Relaxed structures from a DFT study of interstitial O near the interface of SiO2 on Si(001) under 1.5% biaxial compression

They can include metastable forms and reference structures, such as a clean host or a free molecule. Learned potentials proposed many of the starting structures, and made any amorphous part.

A periodic cell (H6O70Si133, charge +1, net moment 1 μB), relaxed in r2SCAN:
209
Lattice="10.7253 0 0 0 10.7253 0 0.5164 0.1638 30.357" pbc="T T T"
O 2.778 8.064 0.155
O 8.201 2.669 0.253
Si 4.33 4.015 0.627
Si 1.628 6.984 0.608
Si 3.894 9.179 0.617
Si 1.26 1.264 0.702
Si 7.149 1.526 0.786
Si 9.322 3.718 0.842
Si 7.323 7.237 0.773
Si 8.995 8.934 0.762
Si 2.767 5.304 1.866
Si 2.805 0.047 1.974
Si 8.209 5.431 1.996
Si 0.095 8.081 2.003
Si 5.493 8.077 1.971
Si 5.592 2.719 2.086
Si 8.187 10.667 2.131
Si 0.054 2.561 2.211
Si 4.148 6.647 3.279
Si 4.167 1.362 3.365
Si 1.467 4.02 3.361
Si 6.886 4.097 3.425
Si 9.573 6.688 3.417
Si 1.449 9.434 3.361
Si 6.736 9.414 3.445
Si 9.487 1.239 3.557
Si 2.819 2.697 4.749
Si 2.814 8.029 4.677
Si 8.159 8.044 4.746
Si 5.45 0.039 4.82
Si 8.168 2.696 4.815
Si 0.163 5.349 4.794
Si 5.477 5.39 4.765
Si 0.156 10.676 4.869
Si 4.154 4.037 6.131
Si 1.502 6.719 6.122
Si 6.825 6.722 6.138
Si 4.111 9.37 6.118
Si 1.484 1.357 6.151
Si 6.813 1.372 6.172
Si 9.537 4.014 6.161
Si 9.491 9.352 6.17
Si 0.14 2.676 7.546
Si 5.484 2.715 7.538
Si 2.826 5.383 7.523
Si 8.172 5.365 7.505
Si 0.136 8.025 7.519
Si 5.476 8.064 7.514
Si 2.799 10.719 7.519
Si 8.168 10.74 7.531
Si 9.509 1.346 8.919
Si 4.136 1.357 8.866
Si 1.488 4.027 8.886
Si 6.841 4.045 8.902
Si 4.159 6.724 8.91
Si 9.524 6.685 8.876
Si 1.451 9.389 8.892
Si 6.808 9.411 8.888
Si 8.166 8.037 10.214
Si 2.83 2.694 10.272
Si 8.17 2.706 10.298
Si 10.863 5.346 10.257
Si 5.51 5.383 10.289
Si 2.801 8.069 10.283
Si 10.854 10.725 10.291
Si 5.465 10.774 10.254
Si 1.495 1.353 11.636
Si 6.766 1.398 11.645
Si 1.477 6.674 11.625
Si 6.865 6.728 11.643
Si 9.474 9.361 11.602
Si 4.128 9.456 11.635
Si 4.174 4.034 11.654
Si 9.543 4.034 11.665
Si 5.506 8.119 12.946
Si 8.086 10.704 12.92
Si 10.904 2.685 13.019
Si 2.848 5.371 13.027
Si 8.206 5.387 13.042
Si 10.793 7.972 12.95
Si 5.472 2.735 13.114
Si 2.813 10.78 13.078
Si 9.453 1.295 14.21
Si 4.214 6.791 14.319
Si 1.41 9.306 14.251
Si 1.541 4.011 14.416
Si 6.78 9.437 14.386
Si 4.132 1.402 14.532
Si 6.872 4.098 14.455
Si 9.525 6.704 14.468
Si 2.789 8.076 15.643
Si 10.735 10.6 15.551
Si 8.252 2.646 15.675
Si 8.166 8.142 15.744
Si 10.924 5.339 15.788
Si 5.674 5.66 15.755
Si 5.494 10.768 15.855
Si 3.013 2.929 15.957
O 1.078 0.914 16.234
Si 9.939 3.599 16.971
Si 7.151 1.183 17.118
Si 4.187 4.566 17.067
Si 1.788 6.518 17.05
Si 3.918 9.514 17.061
Si 9.286 9.641 17.104
Si 6.787 7.075 17.272
Si 0.812 1.971 17.44
O 2.325 2.575 17.462
O 2.992 5.559 17.591
O 8.226 10.779 17.626
H 2.984 10.44 17.756
H 9.464 3.932 18.322
O 6.691 2.039 18.422
O 4.956 4.02 18.386
O 1.16 7.228 18.365
O 9.836 8.885 18.443
Si 5.264 8.403 18.566
O 11.015 1.13 18.719
Si 7.915 6.046 19.046
O 9.53 6.282 18.999
Si 6.238 3.413 19.149
Si 10.514 7.574 19.131
O 7.45 4.497 19.213
O 5.893 9.668 19.422
O 4.599 7.385 19.67
Si 10.763 1.178 20.32
O 7.41 6.952 20.355
O 5.794 3.063 20.643
O 9.187 1.152 20.727
O 10.896 7.942 20.653
O 0.688 2.553 20.815
Si 5.567 10.21 20.925
O 0.718 10.566 20.944
O 4.55 0.739 20.96
O 3.231 2.95 21.286
Si 4.506 7.467 21.295
Si 4.665 2.271 21.483
O 8.059 6.258 21.497
Si 10.778 9.242 21.61
O 6.915 10.75 21.598
O 1.507 4.874 21.709
O 2.993 7.112 21.734
O 4.905 8.975 21.741
Si 1.733 3.261 21.809
O 9.2 9.514 21.848
Si 8.473 0.229 21.864
O 5.468 6.412 22.049
Si 2.289 5.956 22.613
Si 6.887 5.973 22.646
O 5.165 2.372 23.024
O 6.921 4.403 23.026
O 0.765 8.992 23.03
O 8.652 0.901 23.32
O 1.432 2.659 23.276
O 3.439 5.127 23.403
O 1.336 6.569 23.758
Si 6.107 3.328 23.931
O 7.24 6.837 23.969
H 1.832 3.055 24.057
Si 0.56 7.908 24.206
O 9.729 7.548 24.363
Si 8.013 1.084 24.785
O 7.1 2.411 24.801
Si 3.837 4.974 24.95
O 5.218 4.156 24.997
Si 8.392 7.05 25.082
O 7.132 10.504 25.19
O 2.64 4.091 25.599
O 3.998 6.415 25.644
O 1.114 8.474 25.601
O 9.215 1.297 25.843
O 8.645 5.631 25.831
O 5.369 8.668 26.059
H 2.654 10.436 26.052
O 7.921 8.163 26.164
Si 6.826 9.35 26.28
O 0.702 2.609 26.507
Si 4.431 7.528 26.731
Si 1.996 9.288 26.683
Si 1.986 3.476 26.933
Si 9.953 2.137 26.993
Si 8.812 5.069 27.331
O 3.108 8.264 27.295
O 9.126 3.481 27.359
O 3.049 2.506 27.662
O 5.156 4.107 27.759
O 6.886 10.015 27.76
O 1.644 4.701 27.925
O 5.233 6.767 27.924
O 1.034 9.81 27.875
O 5.338 1.413 28.042
O 10.019 5.91 28.039
O 7.456 5.325 28.158
O 10.119 1.156 28.273
Si 4.489 2.747 28.338
Si 5.883 5.387 28.451
Si 6.087 0.204 28.814
Si 0.584 5.433 28.887
Si 10.818 10.574 28.926
O 9.728 9.537 29.54
O 1.346 6.65 29.624
O 5.017 10.013 29.616
H 7.559 7.175 29.697
O 7.115 0.881 29.851
O 4.353 3.006 29.94
O 10.789 4.362 29.974
H 2.251 2.388 30.062
O 5.658 5.277 30.064
O 0.927 0.291 30.243

A periodic cell (H6O70Si133, charge -1, net moment 1 μB), relaxed in r2SCAN:
209
Lattice="10.7253 0 0 0 10.7253 0 0.5164 0.1638 30.357" pbc="T T T"
O 2.791 8.057 0.168
O 8.186 2.663 0.255
Si 4.343 3.961 0.612
Si 1.657 6.965 0.635
Si 3.913 9.164 0.636
Si 1.258 1.247 0.702
Si 7.159 1.494 0.792
Si 7.316 7.229 0.799
Si 9.013 8.895 0.784
Si 9.292 3.706 0.888
Si 2.784 5.273 1.85
Si 2.805 0.039 1.969
Si 8.181 5.418 2.018
Si 0.104 8.046 2.015
Si 5.489 8.067 1.996
Si 5.583 2.675 2.078
Si 8.197 10.646 2.127
Si 0.037 2.535 2.214
Si 4.133 6.632 3.29
Si 4.148 1.353 3.378
Si 1.454 4.012 3.351
Si 6.849 4.082 3.431
Si 9.553 6.679 3.431
Si 1.436 9.431 3.366
Si 6.73 9.419 3.454
Si 9.47 1.225 3.575
Si 2.797 2.698 4.743
Si 2.792 8.023 4.669
Si 8.143 8.048 4.745
Si 5.433 0.037 4.821
Si 8.143 2.691 4.806
Si 0.146 5.34 4.787
Si 5.45 5.378 4.768
Si 0.14 10.671 4.87
Si 4.115 4.043 6.142
Si 1.468 6.727 6.121
Si 6.794 6.731 6.13
Si 4.081 9.373 6.115
Si 1.455 1.369 6.15
Si 6.781 1.385 6.177
Si 9.504 4.02 6.155
Si 9.462 9.361 6.178
Si 5.446 2.725 7.535
Si 10.829 2.69 7.534
Si 2.787 5.397 7.518
Si 8.136 5.379 7.485
Si 10.824 8.033 7.514
Si 5.446 8.074 7.5
Si 2.765 10.731 7.502
Si 8.134 10.754 7.524
Si 4.087 1.373 8.862
Si 9.465 1.373 8.913
Si 1.435 4.052 8.884
Si 6.797 4.075 8.891
Si 4.116 6.749 8.902
Si 9.466 6.708 8.87
Si 1.411 9.411 8.881
Si 6.761 9.434 8.882
Si 5.41 0.066 10.241
Si 10.8 5.376 10.239
Si 8.111 8.066 10.209
Si 2.777 2.717 10.254
Si 8.121 2.741 10.276
Si 5.463 5.415 10.271
Si 2.762 8.101 10.265
Si 10.811 10.752 10.268
Si 1.44 1.379 11.627
Si 6.701 1.441 11.612
Si 4.112 4.073 11.631
Si 1.41 6.722 11.593
Si 6.789 6.774 11.644
Si 9.42 9.407 11.584
Si 4.073 9.488 11.645
Si 9.479 4.074 11.659
Si 10.753 8.037 12.925
Si 8.019 10.758 12.878
Si 10.841 2.715 12.991
Si 2.764 5.412 12.979
Si 8.135 5.436 13.024
Si 5.431 8.152 12.973
Si 2.754 0.094 13.079
Si 5.404 2.771 13.079
Si 9.369 1.35 14.184
Si 4.077 6.827 14.313
Si 1.341 9.364 14.276
Si 1.481 4.043 14.378
Si 6.782 4.143 14.42
Si 9.472 6.772 14.417
Si 6.729 9.51 14.37
Si 4.072 1.459 14.526
Si 10.646 10.681 15.542
Si 8.182 2.724 15.643
Si 10.855 5.385 15.709
Si 5.554 5.684 15.703
Si 2.695 8.126 15.689
Si 8.141 8.219 15.698
Si 5.446 0.12 15.845
Si 2.947 2.997 15.947
O 0.942 1.056 16.204
Si 9.821 3.732 16.966
Si 3.935 9.528 17.048
Si 7.085 1.303 17.119
Si 4.092 4.635 17.102
Si 1.64 6.545 17.064
Si 6.699 7.122 17.077
Si 9.206 9.734 17.106
Si 0.705 2.091 17.436
O 2.229 2.664 17.443
O 8.158 0.165 17.618
O 2.863 5.603 17.594
H 3.004 10.451 17.763
H 9.272 4.208 18.251
O 6.686 2.236 18.396
O 4.824 4.081 18.442
O 0.829 7.081 18.36
Si 5.307 8.374 18.534
O 9.777 9.014 18.453
O 10.963 1.221 18.717
Si 6.139 3.536 19.21
Si 10.33 7.685 19.212
O 7.234 4.726 19.349
O 5.877 9.735 19.294
O 9.145 6.595 19.358
O 4.409 7.474 19.547
Si 7.787 6.084 20.108
O 6.683 7.243 20.196
Si 10.796 1.344 20.323
O 10.939 8.137 20.643
O 0.736 2.744 20.715
O 5.711 3.033 20.674
O 9.243 1.355 20.788
Si 5.661 10.176 20.849
O 4.547 0.631 20.992
O 0.763 10.758 20.992
Si 5.026 7.331 21.119
O 6.982 0.18 21.402
O 3.212 2.813 21.449
Si 4.662 2.154 21.539
O 1.743 5.011 21.563
O 8.196 5.662 21.63
Si 10.826 9.414 21.623
O 3.444 7.104 21.724
O 5.291 8.864 21.695
Si 8.486 0.385 21.846
Si 1.75 3.401 21.782
O 9.246 9.684 21.862
O 5.648 6.171 22.151
Si 2.571 6.048 22.503
Si 7.049 5.705 22.775
O 5.212 2.187 23.068
O 0.781 9.127 23.051
O 1.206 2.943 23.238
O 8.539 1.023 23.329
O 6.936 4.211 23.38
O 3.49 5.051 23.414
O 1.562 6.71 23.594
H 1.569 3.351 24.03
O 7.458 6.736 23.966
Si 6.017 3.119 24.113
Si 0.723 7.952 24.154
O 9.932 7.482 24.433
Si 8.008 1.01 24.843
Si 3.787 4.902 24.968
O 6.935 2.189 25.06
O 5.004 3.869 25.122
Si 8.574 6.958 25.098
O 7.301 10.318 25.191
O 1.309 8.511 25.545
O 2.465 4.214 25.623
O 4.101 6.318 25.667
O 9.261 1.274 25.832
O 8.796 5.524 25.835
O 5.49 8.548 26.076
O 8.052 8.027 26.215
H 2.811 10.444 26.2
Si 6.95 9.211 26.309
O 0.748 2.534 26.582
Si 4.522 7.435 26.747
Si 2.121 9.258 26.717
Si 9.986 2.067 27.021
Si 2.014 3.445 26.96
O 3.21 8.195 27.309
O 9.174 3.41 27.423
Si 8.915 5.008 27.352
O 3.19 2.5 27.524
O 5.357 4.022 27.774
O 6.957 9.929 27.772
O 1.096 9.722 27.888
O 5.388 1.328 28.039
O 10.143 5.848 28.015
O 5.303 6.685 27.959
O 1.729 4.564 28.086
O 7.578 5.335 28.186
O 10.13 1.043 28.267
Si 4.587 2.7 28.297
Si 6.002 5.328 28.483
Si 6.147 10.854 28.815
Si 0.648 5.386 28.947
Si 10.864 10.486 28.931
O 1.395 6.633 29.636
O 9.778 9.453 29.551
O 5.071 9.952 29.624
H 7.541 7.19 29.721
O 7.163 0.832 29.845
O 4.359 2.981 29.887
O 10.774 4.384 30.048
H 2.239 2.37 30.051
O 5.743 5.204 30.087
O 0.963 0.246 30.235

A periodic cell (H6O70Si133, charge -1, net moment 1 μB), relaxed in r2SCAN:
209
Lattice="10.7253 0 0 0 10.7253 0 0.5164 0.1638 30.357" pbc="T T T"
O 8.206 2.65 0.223
O 2.803 8.046 0.152
Si 4.364 4.001 0.614
Si 1.656 6.96 0.604
Si 3.92 9.167 0.6
Si 1.28 1.268 0.687
Si 7.162 1.494 0.758
Si 9.324 3.703 0.813
Si 7.345 7.239 0.771
Si 9.019 8.936 0.766
Si 2.791 5.283 1.849
Si 2.818 0.035 1.949
Si 8.223 5.418 1.974
Si 0.119 8.063 1.984
Si 5.507 8.07 1.964
Si 5.616 2.698 2.063
Si 8.196 10.659 2.127
Si 0.046 2.545 2.19
Si 1.473 4.004 3.344
Si 4.162 6.634 3.277
Si 4.175 1.355 3.351
Si 6.901 4.084 3.415
Si 9.583 6.679 3.404
Si 1.463 9.424 3.353
Si 6.744 9.406 3.445
Si 9.492 1.23 3.561
Si 2.824 2.687 4.733
Si 2.823 8.019 4.662
Si 8.167 8.033 4.734
Si 5.454 0.033 4.808
Si 8.176 2.689 4.806
Si 0.171 5.338 4.776
Si 5.489 5.374 4.753
Si 0.167 10.668 4.856
Si 4.156 4.028 6.129
Si 1.506 6.712 6.114
Si 6.832 6.713 6.138
Si 4.114 9.364 6.114
Si 1.491 1.351 6.15
Si 6.815 1.369 6.168
Si 9.543 4.01 6.158
Si 9.497 9.345 6.166
Si 0.143 2.673 7.537
Si 5.484 2.705 7.53
Si 2.827 5.378 7.511
Si 8.178 5.356 7.502
Si 0.137 8.016 7.509
Si 5.479 8.061 7.504
Si 2.802 10.713 7.512
Si 8.17 10.734 7.518
Si 9.506 1.345 8.916
Si 4.138 1.351 8.871
Si 1.486 4.028 8.889
Si 6.841 4.036 8.904
Si 4.155 6.724 8.907
Si 9.526 6.681 8.882
Si 1.451 9.381 8.89
Si 6.806 9.411 8.888
Si 8.16 8.035 10.21
Si 2.83 2.696 10.263
Si 8.166 2.695 10.3
Si 10.863 5.346 10.264
Si 5.509 5.386 10.273
Si 2.795 8.063 10.283
Si 10.85 10.72 10.276
Si 5.464 10.77 10.258
Si 1.49 1.349 11.625
Si 4.17 4.048 11.647
Si 1.469 6.679 11.649
Si 6.855 6.726 11.645
Si 4.126 9.448 11.644
Si 9.467 9.363 11.597
Si 6.762 1.39 11.668
Si 9.53 4.035 11.672
Si 8.08 10.682 12.935
Si 10.899 2.679 13.002
Si 2.859 5.38 13.04
Si 8.189 5.39 13.049
Si 10.767 7.981 12.96
Si 5.497 8.107 12.958
Si 5.468 2.766 13.109
Si 2.802 10.78 13.067
Si 9.447 1.296 14.204
Si 1.39 9.317 14.256
Si 1.538 4.004 14.401
Si 4.226 6.79 14.37
Si 6.788 9.392 14.415
Si 4.123 1.425 14.504
Si 6.849 4.13 14.49
Si 9.487 6.718 14.488
Si 2.765 8.087 15.648
Si 10.705 10.602 15.559
Si 8.249 2.66 15.658
Si 10.915 5.343 15.745
Si 5.501 10.797 15.793
Si 5.693 5.698 15.856
Si 8.106 8.074 15.853
Si 3.001 2.933 15.951
O 1.017 0.926 16.272
Si 9.913 3.642 16.963
Si 1.749 6.513 17.044
Si 3.893 9.601 16.978
Si 7.141 1.193 17.086
Si 4.164 4.567 17.084
Si 9.255 9.628 17.108
Si 0.775 2.011 17.456
O 2.299 2.588 17.452
Si 6.766 7.062 17.515
O 2.942 5.542 17.581
O 8.203 10.785 17.613
H 2.963 10.545 17.651
H 9.407 4.033 18.285
O 6.65 2.055 18.366
O 4.904 4.019 18.419
O 1.055 7.162 18.352
Si 5.163 8.5 18.519
O 9.822 8.91 18.463
O 10.981 1.215 18.76
O 9.405 6.34 19.12
Si 6.187 3.386 19.166
Si 10.452 7.575 19.16
O 7.405 4.45 19.28
O 5.797 9.725 19.429
Si 7.831 6.019 19.485
O 4.315 7.528 19.518
Si 10.69 1.205 20.355
O 5.729 2.925 20.615
O 9.102 1.135 20.713
O 10.908 7.958 20.654
O 0.584 2.563 20.931
O 0.656 10.587 20.944
O 7.677 6.453 21.024
Si 5.474 10.165 20.972
O 4.448 0.682 21.121
Si 4.374 7.394 21.151
O 3.16 2.929 21.293
Si 4.595 2.249 21.533
O 5.335 6.182 21.538
Si 10.736 9.249 21.607
O 6.844 10.694 21.623
O 2.869 7.106 21.678
O 4.845 8.866 21.688
O 1.443 4.853 21.832
O 9.146 9.484 21.796
Si 8.404 0.19 21.851
Si 1.687 3.245 21.887
Si 6.816 6.169 22.48
Si 2.259 5.982 22.653
O 6.872 4.538 22.856
O 5.122 2.475 23.045
O 0.706 9.04 23.028
O 8.632 0.843 23.305
O 1.467 2.614 23.356
O 3.448 5.205 23.427
O 8.159 6.735 23.449
O 5.918 7.028 23.589
Si 6.142 3.489 23.825
O 1.349 6.648 23.805
H 1.916 3.013 24.11
Si 0.748 8.059 24.303
Si 7.969 1.151 24.739
O 7.167 2.541 24.653
Si 8.586 7.082 24.944
O 10.043 7.779 24.948
O 5.295 4.263 24.977
Si 3.883 5.021 24.959
O 7.011 10.633 25.186
O 1.65 8.787 25.414
O 2.72 4.043 25.579
O 9.183 1.337 25.8
O 8.653 5.688 25.805
O 3.895 6.405 25.773
O 7.72 8.142 25.84
O 5.238 8.747 26.092
Si 6.738 9.368 26.167
O 0.748 2.571 26.477
H 2.955 10.614 26.542
Si 4.415 7.536 26.792
Si 2.185 9.397 26.803
Si 9.97 2.149 26.937
Si 2.028 3.452 26.903
O 9.191 3.52 27.302
Si 8.849 5.106 27.282
O 3.127 8.247 27.477
O 3.084 2.498 27.67
O 5.205 4.091 27.749
O 6.907 9.96 27.694
O 0.962 9.765 27.806
O 1.652 4.676 27.888
O 5.312 6.771 27.918
O 5.38 1.388 28.022
O 10.055 5.932 28.016
O 10.109 1.156 28.218
O 7.509 5.307 28.156
Si 4.537 2.728 28.323
Si 5.934 5.376 28.435
Si 6.131 0.156 28.767
Si 0.604 5.416 28.861
Si 10.816 10.583 28.881
O 1.381 6.61 29.621
O 9.738 9.572 29.552
O 5.056 9.982 29.592
H 7.576 7.186 29.695
O 7.157 0.829 29.817
O 4.41 2.981 29.926
O 10.79 4.343 29.94
O 5.693 5.262 30.049
O 0.991 0.324 30.145
H 2.298 2.442 30.112

A periodic cell (H6O70Si133), relaxed in r2SCAN:
209
Lattice="10.7253 0 0 0 10.7253 0 0.5164 0.1638 30.357" pbc="T T T"
O 8.206 2.667 0.225
O 2.793 8.053 0.157
Si 1.645 6.975 0.628
Si 3.9 9.178 0.626
Si 1.285 1.272 0.703
Si 4.34 4.028 0.656
Si 7.151 1.532 0.785
Si 9.334 3.704 0.829
Si 7.348 7.253 0.764
Si 9.027 8.953 0.752
Si 2.765 5.294 1.879
Si 2.807 0.04 1.978
Si 8.229 5.43 1.971
Si 0.109 8.08 1.999
Si 5.504 8.072 1.961
Si 5.609 2.726 2.09
Si 8.186 10.668 2.119
Si 10.759 2.53 2.208
Si 4.158 6.641 3.287
Si 4.173 1.362 3.366
Si 1.458 3.995 3.36
Si 6.907 4.102 3.429
Si 9.578 6.685 3.412
Si 1.454 9.428 3.375
Si 6.741 9.407 3.442
Si 9.476 1.223 3.575
Si 2.817 2.686 4.745
Si 2.817 8.019 4.674
Si 8.159 8.034 4.738
Si 5.452 0.03 4.812
Si 8.167 2.69 4.816
Si 0.16 5.335 4.784
Si 5.484 5.38 4.762
Si 0.154 10.667 4.871
Si 4.152 4.026 6.133
Si 1.5 6.705 6.119
Si 6.826 6.714 6.144
Si 4.11 9.362 6.121
Si 1.484 1.347 6.159
Si 6.808 1.364 6.175
Si 9.536 4.006 6.168
Si 9.488 9.338 6.174
Si 0.137 2.666 7.544
Si 5.474 2.698 7.533
Si 2.821 5.37 7.515
Si 8.168 5.351 7.506
Si 0.128 8.007 7.512
Si 5.473 8.056 7.51
Si 2.795 10.707 7.518
Si 8.162 10.726 7.523
Si 4.129 1.344 8.876
Si 9.501 1.332 8.918
Si 1.482 4.017 8.891
Si 6.833 4.024 8.903
Si 4.15 6.712 8.908
Si 9.518 6.672 8.885
Si 1.444 9.371 8.89
Si 6.801 9.402 8.893
Si 8.153 8.023 10.215
Si 2.818 2.681 10.271
Si 8.157 2.681 10.295
Si 10.853 5.331 10.259
Si 5.5 5.367 10.273
Si 2.786 8.049 10.278
Si 10.842 10.705 10.279
Si 5.458 10.76 10.258
Si 1.476 1.334 11.631
Si 1.463 6.659 11.638
Si 6.848 6.704 11.642
Si 9.463 9.346 11.605
Si 4.116 9.435 11.632
Si 6.763 1.373 11.666
Si 4.166 4.026 11.651
Si 9.523 4.016 11.663
Si 5.484 8.088 12.938
Si 8.083 10.674 12.943
Si 10.878 2.663 13.005
Si 2.844 5.358 13.03
Si 8.183 5.362 13.041
Si 10.764 7.951 12.956
Si 5.465 2.735 13.109
Si 2.791 10.756 13.061
Si 9.437 1.289 14.234
Si 1.381 9.293 14.248
Si 4.2 6.783 14.345
Si 1.52 3.986 14.394
Si 6.774 9.37 14.39
Si 4.116 1.389 14.498
Si 6.851 4.096 14.484
Si 9.49 6.677 14.478
Si 10.706 10.573 15.558
Si 8.227 2.637 15.703
Si 2.747 8.065 15.651
Si 10.908 5.311 15.765
Si 5.665 5.672 15.8
Si 8.11 8.055 15.806
Si 5.481 10.744 15.79
Si 2.984 2.899 15.92
O 1.051 0.83 16.316
Si 9.943 3.577 16.973
Si 4.142 4.543 17.025
Si 3.89 9.547 17.008
Si 7.115 1.122 17.086
Si 1.746 6.49 17.052
Si 9.251 9.588 17.087
O 2.319 2.55 17.441
Si 6.748 7.038 17.429
Si 0.806 1.949 17.463
O 2.951 5.526 17.581
O 8.194 10.73 17.616
H 2.988 10.489 17.721
H 9.544 3.946 18.339
O 4.891 3.953 18.339
O 6.567 1.906 18.404
O 1.096 7.144 18.391
O 9.825 8.866 18.442
Si 5.189 8.454 18.538
O 11.033 1.19 18.803
O 9.431 6.286 19.049
Si 6.168 3.317 19.075
O 7.431 4.338 19.065
Si 10.459 7.543 19.143
Si 7.853 5.907 19.235
O 5.805 9.687 19.457
O 4.41 7.469 19.605
Si 10.681 1.185 20.381
O 5.72 3.047 20.587
O 9.079 1.155 20.698
O 10.83 7.913 20.671
O 7.59 6.251 20.811
Si 5.432 10.238 20.945
O 4.419 0.774 21.002
O 0.573 2.535 20.987
O 0.583 10.545 21.005
Si 4.295 7.509 21.221
O 3.145 3.027 21.269
Si 4.575 2.325 21.464
Si 10.61 9.206 21.615
O 6.774 10.793 21.629
O 2.802 7.135 21.698
O 4.74 8.989 21.726
O 9.013 9.465 21.692
Si 8.354 0.208 21.811
Si 1.671 3.261 21.908
O 1.371 4.868 21.888
O 5.238 6.371 21.863
Si 6.767 6.008 22.176
Si 2.209 5.996 22.683
O 6.911 4.519 22.793
O 5.112 2.506 22.986
O 0.461 8.996 23.093
O 8.64 0.805 23.283
O 7.107 7.154 23.332
O 1.524 2.604 23.374
O 3.407 5.202 23.429
O 8.544 7.133 23.62
Si 6.145 3.472 23.785
O 1.37 6.7 23.863
H 1.976 3.001 24.127
Si 0.815 8.12 24.389
O 7.187 2.548 24.59
Si 7.993 1.155 24.713
O 5.332 4.32 24.9
Si 3.885 5.023 24.952
O 7.017 10.669 25.196
Si 8.78 7.23 25.258
O 10.287 7.763 25.336
O 1.823 8.972 25.305
O 2.767 4.043 25.611
O 3.973 6.443 25.696
O 9.202 1.363 25.763
O 8.615 5.754 25.901
O 7.859 8.287 26.033
O 5.323 8.722 26.036
Si 6.76 9.449 26.231
O 0.739 2.613 26.448
H 3.062 10.695 26.632
Si 4.457 7.553 26.764
Si 2.263 9.478 26.783
Si 9.978 2.158 26.925
Si 2.006 3.487 26.921
O 9.177 3.516 27.294
Si 8.816 5.089 27.363
O 3.166 8.273 27.418
O 3.016 2.53 27.735
O 0.991 9.789 27.741
O 6.854 10.041 27.738
O 5.118 4.133 27.751
O 1.604 4.745 27.844
O 5.331 6.79 27.898
O 5.325 1.434 28.033
O 9.996 5.932 28.104
O 10.124 1.151 28.185
O 7.46 5.24 28.204
Si 4.482 2.765 28.361
Si 5.887 5.384 28.463
Si 6.071 0.223 28.816
Si 0.59 5.43 28.896
Si 10.856 10.588 28.852
O 9.788 9.575 29.532
O 1.372 6.624 29.638
O 5.005 10.028 29.616
H 7.567 7.194 29.689
O 7.109 0.893 29.842
O 4.402 3.007 29.959
O 10.825 4.317 29.954
O 1.052 0.345 30.087
O 5.63 5.303 30.067
H 2.308 2.486 30.179
